Relaxed surfaces of HfZrN2 (P4/mmm)

Miller indices refer to the conventional cell with roughly a = 3.2 Å, c = 4.5 Å. A slab's termination, or an adsorbate's site, needn't be the most stable one. Unless it was free, the lattice is the bulk crystal's, which may come from another functional.

A (001) slab with OH added as an adsorbate (HHf8N16OZr8), relaxed in RPBE with the first 16 atoms held:
34
Lattice="6.5003 0 0 0 6.5003 0 0 0 21.8946" pbc="T T F"
N 1.625 1.625 6.169
N 4.875 1.625 6.169
N 1.625 4.875 6.169
N 4.875 4.875 6.169
Hf 0 0 6.377
Hf 3.25 0 6.377
Hf 0 3.25 6.377
Hf 3.25 3.25 6.377
N 0 0 8.548
N 3.25 0 8.548
Zr 1.625 1.625 8.548
Zr 4.875 1.625 8.548
N 0 3.25 8.548
N 3.25 3.25 8.548
Zr 1.625 4.875 8.548
Zr 4.875 4.875 8.548
Hf 0.022 0.02 10.809
Hf 3.23 0.02 10.807
Hf 0.022 3.23 10.809
Hf 3.23 3.23 10.807
N 1.625 1.625 10.936
N 4.876 1.625 10.864
N 1.626 4.875 10.863
N 4.876 4.875 10.901
Zr 4.875 1.625 13.025
Zr 1.627 4.875 13.028
Zr 4.875 4.875 13.024
N 3.258 3.255 13.117
N 6.495 3.255 13.123
N 3.258 6.495 13.117
N 6.495 6.495 13.123
Zr 1.628 1.625 13.381
O 1.658 1.625 15.394
H 1.087 1.625 16.17

A (001) slab with OH added as an adsorbate (HHf8N16OZr8), relaxed in RPBE with the first 16 atoms held:
34
Lattice="6.5003 0 0 0 6.5003 0 0 0 21.8946" pbc="T T F"
N 0 0 6.208
N 3.25 0 6.208
N 0 3.25 6.208
N 3.25 3.25 6.208
Zr 1.625 1.625 6.355
Zr 4.875 1.625 6.355
Zr 1.625 4.875 6.355
Zr 4.875 4.875 6.355
Hf 0 0 8.548
Hf 3.25 0 8.548
N 1.625 1.625 8.548
N 4.875 1.625 8.548
Hf 0 3.25 8.548
Hf 3.25 3.25 8.548
N 1.625 4.875 8.548
N 4.875 4.875 8.548
Zr 1.601 1.6 10.819
Zr 4.901 1.599 10.828
Zr 1.6 4.9 10.822
Zr 4.9 4.899 10.819
N 0 0 10.915
N 3.251 3.25 10.902
N 0.001 3.25 10.864
N 3.25 6.5 10.864
Hf 3.25 3.25 13.009
Hf 0.002 3.251 13.011
Hf 3.25 6.499 13.011
N 1.639 1.638 13.16
N 4.866 1.634 13.187
N 1.637 4.863 13.172
N 4.862 4.861 13.161
Hf 0.001 6.499 13.366
O 0.045 6.455 15.368
H 6.058 0.436 16.046
